Relaxed crystal structures

Ca3Mg5Zn10 (Cc), relaxed in r2SCAN:
{"group": "Cc", "cell": {"a": 9.177, "b": 15.814, "c": 9.448, "beta": 89.92}, "sites": [["Ca", "4a", 0, 0.1014, 0], ["Ca", "4a", 0.1156, 0.3968, 0.5002], ["Ca", "4a", 0.3056, 0.2038, 0.4978], ["Mg", "4a", 0.0329, 0.4249, 0.1616], ["Mg", "4a", 0.0573, 0.4183, 0.8458], ["Mg", "4a", 0.0895, 0.0691, 0.6622], ["Mg", "4a", 0.3008, 0.1389, 0.1683], ["Mg", "4a", 0.3091, 0.1634, 0.8463], ["Zn", "4a", 0.0577, 0.2497, 0.7533], ["Zn", "4a", 0.0604, 0.2467, 0.2547], ["Zn", "4a", 0.0637, 0.08, 0.3485], ["Zn", "4a", 0.1627, 0.2832, 1.0086], ["Zn", "4a", 0.3015, 0.0036, 0.4416], ["Zn", "4a", 0.3093, 0.3328, 0.2411], ["Zn", "4a", 0.3132, 0.3343, 0.7623], ["Zn", "4a", 0.3139, 0.4316, 1.0061], ["Zn", "4a", 0.3144, 0.4993, 0.7536], ["Zn", "4a", 0.4587, 0.2862, 1.0062]]}

CaZn2In2 (I4/mmm), relaxed in r2SCAN:
{"group": "I4/mmm", "cell": {"a": 4.361, "c": 11.723}, "sites": [["Ca", "2a", 0, 0, 0], ["In", "4d", 0, 0.5, 0.25], ["Zn", "4e", 0, 0, 0.3979]]}

Ca2Hg9Zn8 (R-3m), relaxed in r2SCAN:
{"group": "R-3m", "cell": {"a": 9.11, "c": 16.644}, "sites": [["Ca", "6c", 0, 0, 0.2843], ["Zn", "6c", 0, 0, 0.0842], ["Zn", "18f", 0.2738, 0, 0], ["Hg", "9d", 0.5, 0, 0.5], ["Hg", "18h", 0.4611, 0.5389, 0.1022]]}

Ca2Cd9Zn8 (R-3m), relaxed in r2SCAN:
{"group": "R-3m", "cell": {"a": 9.746, "c": 13.726}, "sites": [["Ca", "6c", 0, 0, 0.3353], ["Zn", "6c", 0, 0, 0.0958], ["Zn", "18f", 0.2735, 0, 0], ["Cd", "9d", 0.5, 0, 0.5], ["Cd", "18h", 0.4943, 0.5057, 0.1361]]}

CaZn2Ge2 (C2/m), relaxed in r2SCAN:
{"group": "I2/m", "cell": {"a": 4.294, "b": 4.227, "c": 10.531, "beta": 89.34}, "sites": [["Ca", "2a", 0, 0, 0], ["Zn", "4i", 0.5437, 0, 0.2497], ["Ge", "4i", 0.0464, 0, 0.3819]]}

Ca2Pr4Zn3 (I4/mmm), relaxed in r2SCAN:
{"group": "I4/mmm", "cell": {"a": 3.744, "c": 39.275}, "sites": [["Zn", "2a", 0, 0, 0], ["Zn", "4e", 0, 0, 0.0935], ["Pr", "4e", 0, 0, 0.4539], ["Pr", "4e", 0, 0, 0.3627], ["Ca", "4e", 0, 0, 0.2115]]}

Ca2Y4Zn3 (I4/mmm), relaxed in r2SCAN:
{"group": "I4/mmm", "cell": {"a": 3.604, "c": 38.76}, "sites": [["Zn", "2a", 0, 0, 0], ["Zn", "4e", 0, 0, 0.0913], ["Y", "4e", 0, 0, 0.4548], ["Y", "4e", 0, 0, 0.3654], ["Ca", "4e", 0, 0, 0.2095]]}

Li2Ca3Pr3Zn4 (P4/mmm), relaxed in r2SCAN:
{"group": "P4/mmm", "cell": {"a": 3.735, "c": 23.289}, "sites": [["Pr", "1a", 0, 0, 0], ["Zn", "2h", 0.5, 0.5, 0.0782], ["Pr", "2g", 0, 0, 0.1571], ["Zn", "2h", 0.5, 0.5, 0.236], ["Ca", "2g", 0, 0, 0.3126], ["Li", "2h", 0.5, 0.5, 0.4078], ["Ca", "1b", 0, 0, 0.5]]}

Ca3Pr5Zn4 (P4/mmm), relaxed in r2SCAN:
{"group": "P4/mmm", "cell": {"a": 3.747, "c": 26.255}, "sites": [["Pr", "1a", 0, 0, 0], ["Zn", "2h", 0.5, 0.5, 0.0704], ["Pr", "2g", 0, 0, 0.1387], ["Zn", "2h", 0.5, 0.5, 0.2091], ["Pr", "2g", 0, 0, 0.2743], ["Ca", "2h", 0.5, 0.5, 0.3858], ["Ca", "1b", 0, 0, 0.5]]}

Ca3Pr3Th2Zn4 (P4/mmm), relaxed in r2SCAN:
{"group": "P4/mmm", "cell": {"a": 3.715, "c": 25.948}, "sites": [["Pr", "1a", 0, 0, 0], ["Zn", "2h", 0.5, 0.5, 0.0708], ["Pr", "2g", 0, 0, 0.1409], ["Zn", "2h", 0.5, 0.5, 0.2132], ["Th", "2g", 0, 0, 0.2803], ["Ca", "2h", 0.5, 0.5, 0.3845], ["Ca", "1b", 0, 0, 0.5]]}

CaPr3Zn2 (P4/mmm), relaxed in r2SCAN:
{"group": "P4/mmm", "cell": {"a": 3.767, "c": 12.752}, "sites": [["Pr", "1a", 0, 0, 0], ["Zn", "2h", 0.5, 0.5, 0.143], ["Pr", "2g", 0, 0, 0.2756], ["Ca", "1d", 0.5, 0.5, 0.5]]}

CaPr2Y2Zn3 (P4/mmm), relaxed in r2SCAN:
{"group": "P4/mmm", "cell": {"a": 3.646, "c": 16.599}, "sites": [["Zn", "1c", 0.5, 0.5, 0], ["Y", "2g", 0, 0, 0.1039], ["Zn", "2h", 0.5, 0.5, 0.2049], ["Pr", "2g", 0, 0, 0.3164], ["Ca", "1d", 0.5, 0.5, 0.5]]}

CaPr2YZn2 (P4/mmm), relaxed in r2SCAN:
{"group": "P4/mmm", "cell": {"a": 3.675, "c": 12.984}, "sites": [["Y", "1a", 0, 0, 0], ["Zn", "2h", 0.5, 0.5, 0.1257], ["Pr", "2g", 0, 0, 0.2689], ["Ca", "1d", 0.5, 0.5, 0.5]]}

CaPr2ErZn2 (P4/mmm), relaxed in r2SCAN:
{"group": "P4/mmm", "cell": {"a": 3.647, "c": 12.988}, "sites": [["Er", "1a", 0, 0, 0], ["Zn", "2h", 0.5, 0.5, 0.1206], ["Pr", "2g", 0, 0, 0.2667], ["Ca", "1d", 0.5, 0.5, 0.5]]}

CaPr2YZn2 (P4mm), relaxed in r2SCAN:
{"group": "P4mm", "cell": {"a": 3.611, "c": 13.131}, "sites": [["Y", "1a", 0, 0, 0], ["Zn", "1b", 0.5, 0.5, 0.128], ["Pr", "1a", 0, 0, 0.2754], ["Pr", "1b", 0.5, 0.5, 0.4901], ["Ca", "1a", 0, 0, 0.7262], ["Zn", "1b", 0.5, 0.5, 0.8725]]}

CaPr2YZn2 (P21/m), relaxed in r2SCAN:
{"group": "P2_1/m", "cell": {"a": 7.248, "b": 5.117, "c": 9.169, "beta": 91.38}, "sites": [["Ca", "2e", 0.0177, 0.25, 0.6903], ["Pr", "2e", 0.5084, 0.25, 0.8194], ["Y", "2e", 0.1515, 0.25, 0.087], ["Pr", "2e", 0.6606, 0.25, 0.4206], ["Zn", "2e", 0.2424, 0.25, 0.4003], ["Zn", "2e", 0.7501, 0.25, 0.0945]]}
